Relaxed structures: P42/mnm Bi2MgO6(110) on Fd-3m Si(110)

1 cell of Bi2MgO6(110) on 3 of Si(110), with [1-10] along [1-1-2]; the film is strained by −2.5% and −3.6% in the plane and +1.5% along its normal. The learned potential PET-MAD placed the film on the substrate, for up to three pairs of terminations. DFT then relaxed up to 6 Å on each side of the interface, with the rest of the substrate held and the rest of the film rigid, and the same atoms of each slab alone.

The interface (28 Bi, 6 H, 14 Mg, 84 O and 72 Si atoms), relaxed in r2SCAN+rVV10:
204
Lattice="3.8403 5.431 0 -7.6806 5.431 0 0 0 60.48" pbc="T T F"
H 0.008 2.223 6.559
H -5.749 4.58 6.559
H -1.909 4.58 6.559
H 1.932 4.58 6.559
H -3.832 7.654 6.559
H 0.008 7.654 6.559
Si 0.008 1.355 7.775
Si -5.753 5.451 7.774
Si -1.913 5.451 7.774
Si 1.927 5.451 7.774
Si -3.832 6.786 7.775
Si 0.008 6.786 7.775
Si -3.835 2.723 9.675
Si 0.006 2.723 9.675
Si -5.754 4.077 9.674
Si -1.914 4.077 9.674
Si 1.927 4.077 9.674
Si -3.835 8.154 9.675
Si 0.004 1.359 11.587
Si -5.758 5.435 11.589
Si -1.918 5.435 11.589
Si 1.922 5.435 11.589
Si -3.836 6.79 11.587
Si 0.004 6.79 11.587
Si -3.84 2.716 13.502
Si 0 2.716 13.502
Si -5.76 4.073 13.502
Si -1.92 4.073 13.502
Si 1.92 4.073 13.502
Si -3.84 8.146 13.502
Si 0 1.358 15.422
Si -5.76 5.431 15.422
Si -1.92 5.431 15.422
Si 1.92 5.431 15.422
Si -3.84 6.789 15.422
Si 0 6.789 15.422
Si -3.84 2.716 17.342
Si 0 2.716 17.342
Si -5.76 4.073 17.342
Si -1.92 4.073 17.342
Si 1.92 4.073 17.342
Si -3.84 8.146 17.342
Si 0 1.358 19.262
Si -5.76 5.431 19.262
Si -1.92 5.431 19.262
Si 1.92 5.431 19.262
Si -3.84 6.789 19.262
Si 0 6.789 19.262
Si -3.84 2.716 21.183
Si 0 2.716 21.183
Si -5.76 4.073 21.183
Si -1.92 4.073 21.183
Si 1.92 4.073 21.183
Si -3.84 8.146 21.183
Si 0 1.358 23.103
Si -5.76 5.431 23.103
Si -1.92 5.431 23.103
Si 1.92 5.431 23.103
Si -3.84 6.789 23.103
Si 0 6.789 23.103
Si 1.892 4.035 25.012
Si -1.896 4.11 25.012
Si -3.842 8.162 25.019
Si -1.893 9.468 24.974
Si -3.787 2.727 25.053
Si -0.032 2.683 25.064
Si -5.721 5.444 26.811
Si -1.848 5.602 26.838
Si -0.04 1.251 26.958
Si 1.88 5.323 26.958
Si -3.846 6.846 26.976
Si 0.105 6.856 27.028
Si -1.725 4.06 28.483
Si -6.032 4.359 28.822
Si -3.99 8.331 28.801
Si 1.636 3.989 28.93
Si -0.099 2.463 28.979
Si -3.459 2.742 29.019
O -1.069 8.785 29.465
O -6.003 5.636 29.794
O 1.289 4.8 30.291
O -0.319 1.828 30.474
O -2.882 2.421 30.483
O -3.213 5.276 31.376
Bi -3.264 7.441 31.529
O -4.024 9.656 31.548
Mg -4.155 3.531 31.797
Bi -6.662 5.827 31.795
O -1.159 7.08 31.751
O -5.384 7.357 31.787
Mg 1.791 3.724 31.851
Bi -1.224 4.894 31.85
Bi 1.725 6.69 32.174
O -5.428 4.587 32.914
O -2.554 3.17 32.997
O -0.187 1.445 33.078
O 1.647 3.99 33.74
O -3.322 7.518 33.673
O -0.911 5.537 33.849
O 1.618 6.504 34.857
O -5.895 6.743 35.003
O -0.9 8.202 35.023
O -3.585 10.125 35.049
Bi -5.371 4.752 35.135
O -3.308 5.039 35.071
Mg -2.11 6.627 35.118
Bi -4.658 8.372 35.09
Mg -0.202 1.192 35.186
Bi -2.693 3.08 35.197
Bi 0.44 4.819 35.236
O -0.666 3.096 35.285
O 1.733 3.916 36.52
O -0.833 5.752 36.496
O -3.382 7.51 36.498
O -0.189 1.195 37.236
O -2.753 3.036 37.258
O -5.305 4.789 37.259
Bi -1.478 2.107 38.609
O -0.256 3.753 38.607
Mg -4.028 3.913 38.61
Mg 1.732 3.914 38.609
O -2.881 5.532 38.606
Bi -6.579 5.718 38.61
Bi -0.821 5.718 38.609
O 1.217 5.837 38.609
O -5.437 7.422 38.61
Bi -3.399 7.54 38.611
O -1.34 7.725 38.609
O -3.962 9.505 38.615
O -0.187 1.2 39.984
O -2.753 3.037 39.96
O -5.302 4.795 39.962
O 1.732 3.911 40.699
O -0.833 5.751 40.722
O -3.384 7.505 40.723
Mg -0.188 1.199 42.073
Bi -2.741 3.002 42.073
O -0.703 3.121 42.073
Bi -5.319 4.825 42.075
Bi 0.442 4.822 42.073
O -3.26 5.009 42.073
O 1.664 6.468 42.071
Mg -2.108 6.628 42.074
O -5.882 6.79 42.079
O -0.961 8.248 42.07
Bi -4.659 8.433 42.074
O -3.517 10.137 42.074
O 1.733 3.916 43.448
O -0.833 5.752 43.424
O -3.382 7.51 43.426
O -0.189 1.195 44.163
O -2.753 3.036 44.186
O -5.305 4.789 44.187
Bi -1.478 2.107 45.537
O -0.256 3.753 45.535
Mg -4.028 3.913 45.538
Mg 1.732 3.914 45.537
O -2.881 5.532 45.534
Bi -6.579 5.718 45.538
Bi -0.821 5.718 45.537
O 1.217 5.837 45.537
O -5.437 7.422 45.537
Bi -3.399 7.54 45.539
O -1.34 7.725 45.537
O -3.962 9.505 45.543
O -0.187 1.2 46.912
O -2.753 3.037 46.888
O -5.302 4.795 46.89
O 1.732 3.911 47.627
O -0.833 5.751 47.65
O -3.384 7.505 47.651
O 1.682 6.459 48.944
Mg -2.103 6.634 48.937
O -0.964 8.252 48.916
O -3.532 10.145 48.944
Bi -2.746 2.994 49.03
Bi -5.322 4.82 49.033
Bi 0.454 4.831 48.952
Bi -4.657 8.446 48.951
Mg -0.186 1.201 49.081
O -0.683 3.14 49.111
O -3.249 5.014 49.074
O -5.877 6.812 49.118
O 1.784 3.987 50.34
O -0.811 5.833 50.314
O -3.295 7.585 50.314
O -2.836 2.889 51.13
O -5.393 4.696 51.133
O -0.288 1.056 51.23
Mg 1.734 3.917 52.312
Bi -0.822 5.682 52.336
Bi -3.422 7.539 52.335
O -0.235 3.739 52.391
O -5.451 7.434 52.413
Bi -1.51 2.085 52.639
Mg -4.053 3.874 52.575
O -2.888 5.539 52.626
Bi -6.589 5.682 52.641
O -4.019 9.419 52.848
O 1.149 5.758 52.855
O -1.381 7.65 52.854
O -2.703 3.112 53.824
O -5.24 4.872 53.827
O -0.147 1.257 53.945

The strained slab of P42/mnm Bi2MgO6(110) alone (28 Bi, 14 Mg and 84 O atoms), relaxed in r2SCAN+rVV10:
126
Lattice="3.8403 5.431 0 -7.6806 5.431 0 0 0 38.4" pbc="T T F"
O -0.128 1.362 7.328
O -5.163 4.892 7.423
O -2.181 3.776 7.68
O -1.29 7.542 8.346
O -3.939 9.537 8.348
O 1.061 5.857 8.366
Bi -6.468 5.791 8.589
Bi -1.457 2.11 8.706
Mg -4.008 3.943 8.723
Bi -0.977 5.425 8.838
O -5.325 7.527 8.879
Mg 1.838 4.046 8.961
Bi -3.274 7.726 8.981
O -3.026 5.7 9.145
O -0.059 3.643 9.237
O -0.245 0.986 10.038
O -2.803 2.927 10.134
O -5.465 4.595 10.124
O 1.903 4.072 10.943
O -0.781 5.827 10.892
O -3.209 7.744 11.002
O -5.817 6.827 12.091
Mg -0.14 1.219 12.171
Bi -2.702 3.027 12.249
O -0.643 3.156 12.189
Bi -5.309 4.819 12.216
O -3.232 5.039 12.182
Bi 0.478 4.873 12.258
O 1.718 6.499 12.309
Mg -2.065 6.652 12.291
Bi -4.624 8.482 12.333
O -0.906 8.262 12.357
O -3.494 10.186 12.433
O 1.76 3.937 13.633
O -0.806 5.773 13.609
O -3.355 7.531 13.611
O -0.162 1.216 14.348
O -2.726 3.057 14.371
O -5.278 4.81 14.372
Bi -1.452 2.128 15.722
O -0.229 3.773 15.72
Mg -4.001 3.933 15.723
Mg 1.759 3.935 15.722
O -2.854 5.553 15.719
Bi -6.552 5.738 15.723
Bi -0.794 5.738 15.722
O 1.244 5.857 15.722
O -5.41 7.442 15.723
Bi -3.372 7.561 15.724
O -1.313 7.745 15.722
O -3.935 9.526 15.728
O -0.161 1.221 17.097
O -2.726 3.057 17.073
O -5.275 4.815 17.075
O 1.759 3.932 17.812
O -0.806 5.772 17.835
O -3.357 7.525 17.836
Mg -0.161 1.22 19.186
Bi -2.714 3.023 19.186
O -0.676 3.142 19.186
Bi -5.293 4.846 19.188
Bi 0.469 4.843 19.186
O -3.233 5.03 19.186
O 1.691 6.489 19.184
Mg -2.081 6.649 19.187
O -5.855 6.81 19.192
O -0.934 8.268 19.183
Bi -4.632 8.454 19.187
O -3.49 10.158 19.186
O -0.806 5.773 20.537
O -3.355 7.531 20.539
O 1.76 3.937 20.561
O -0.162 1.216 21.276
O -2.726 3.057 21.299
O -5.278 4.81 21.3
Bi -1.452 2.128 22.65
O -0.229 3.773 22.648
Mg 1.759 3.935 22.65
O -2.854 5.553 22.647
Bi -0.794 5.738 22.65
Mg -4.001 3.933 22.651
Bi -6.552 5.738 22.651
O 1.244 5.857 22.65
O -5.41 7.442 22.65
Bi -3.372 7.561 22.651
O -1.313 7.745 22.65
O -3.935 9.526 22.656
O -0.161 1.221 24.025
O -2.726 3.057 24
O -5.275 4.815 24.003
O 1.759 3.932 24.74
O -0.806 5.772 24.763
O -3.357 7.525 24.764
Mg -2.076 6.655 26.05
O -0.937 8.273 26.029
Bi -2.719 3.015 26.143
Bi -5.295 4.841 26.146
Bi 0.481 4.852 26.065
O 1.709 6.48 26.057
Bi -4.63 8.467 26.064
O -3.505 10.165 26.057
Mg -0.159 1.222 26.194
O -0.656 3.16 26.223
O -3.222 5.035 26.187
O -5.85 6.833 26.231
O -0.784 5.854 27.427
O -3.268 7.606 27.427
O 1.811 4.008 27.453
O -2.809 2.91 28.243
O -5.366 4.717 28.245
O -0.261 1.077 28.343
Mg 1.761 3.938 29.425
Bi -0.796 5.703 29.448
Bi -3.395 7.56 29.448
O -0.208 3.76 29.504
O -5.424 7.454 29.526
Mg -4.027 3.895 29.688
O -2.861 5.559 29.739
Bi -1.483 2.105 29.752
Bi -6.562 5.703 29.754
O 1.176 5.779 29.968
O -1.354 7.67 29.967
O -3.992 9.44 29.961
O -2.676 3.133 30.937
O -5.213 4.892 30.94
O -0.12 1.278 31.058
